Relaxed structures: LiTiNO

In LiTiNO, every Ti atom was replaced by Zr or Hf. Each began in the structure of LiTiNO, and the atoms and the lattice relaxed within its symmetry.

LiTiNO (Pmmn), relaxed in r2SCAN (VASP):
{"group": "Pmmn", "origin": 2, "cell": {"a": 2.965, "b": 4.066, "c": 6.03}, "sites": [["Li", "2a", 0.25, 0.25, 0.8878], ["N", "2b", 0.25, 0.75, 0.398], ["O", "2b", 0.25, 0.75, 0.8549], ["Ti", "2a", 0.25, 0.25, 0.3657]]}

LiTiNO (Pmmn), relaxed in AM05 (VASP):
{"group": "Pmmn", "origin": 2, "cell": {"a": 2.949, "b": 4.049, "c": 6.032}, "sites": [["Li", "2a", 0.25, 0.25, 0.8872], ["N", "2b", 0.25, 0.75, 0.3978], ["O", "2b", 0.25, 0.75, 0.8528], ["Ti", "2a", 0.25, 0.25, 0.3674]]}

LiZrNO (Pmmn), unstable to distortion according to a learned potential, relaxed in AM05 (VASP):
{"group": "Pmmn", "origin": 2, "cell": {"a": 3.201, "b": 4.303, "c": 6.281}, "sites": [["Li", "2a", 0.25, 0.25, 0.8819], ["N", "2b", 0.25, 0.75, 0.4009], ["O", "2b", 0.25, 0.75, 0.8652], ["Zr", "2a", 0.25, 0.25, 0.3565]]}

LiHfNO (Pmmn), unstable to distortion according to a learned potential, relaxed in AM05 (VASP):
{"group": "Pmmn", "origin": 2, "cell": {"a": 3.159, "b": 4.27, "c": 6.242}, "sites": [["Hf", "2a", 0.25, 0.25, 0.3583], ["Li", "2a", 0.25, 0.25, 0.8799], ["N", "2b", 0.25, 0.75, 0.3989], ["O", "2b", 0.25, 0.75, 0.8618]]}

LiHfNO (Pmmn), held on the lattice of LiTiNO, relaxed in HSE06 (VASP):
{"group": "Pmmn", "origin": 2, "cell": {"a": 2.953, "b": 4.043, "c": 6.039}, "sites": [["Hf", "2a", 0.25, 0.25, 0.3476], ["Li", "2a", 0.25, 0.25, 0.8862], ["N", "2b", 0.25, 0.75, 0.3959], ["O", "2b", 0.25, 0.75, 0.8849]]}

LiHfNO (Pmmn), held on the lattice of LiTiNO, relaxed in PBEsol (Quantum ESPRESSO):
{"group": "Pmmn", "origin": 2, "cell": {"a": 2.946, "b": 4.045, "c": 6.003}, "sites": [["Hf", "2a", 0.25, 0.25, 0.3469], ["Li", "2a", 0.25, 0.25, 0.884], ["N", "2b", 0.25, 0.75, 0.3937], ["O", "2b", 0.25, 0.75, 0.8871]]}

LiHfNO (Pmmn), held on the lattice of LiTiNO, relaxed in r2SCAN (VASP):
{"group": "Pmmn", "origin": 2, "cell": {"a": 2.963, "b": 4.066, "c": 6.026}, "sites": [["Hf", "2a", 0.25, 0.25, 0.3477], ["Li", "2a", 0.25, 0.25, 0.8863], ["N", "2b", 0.25, 0.75, 0.3943], ["O", "2b", 0.25, 0.75, 0.8856]]}

LiHfNO (Pmmn), held on the lattice of LiTiNO, relaxed in AM05 (VASP):
{"group": "Pmmn", "origin": 2, "cell": {"a": 2.949, "b": 4.049, "c": 6.033}, "sites": [["Hf", "2a", 0.25, 0.25, 0.3485], ["Li", "2a", 0.25, 0.25, 0.8847], ["N", "2b", 0.25, 0.75, 0.3945], ["O", "2b", 0.25, 0.75, 0.8849]]}
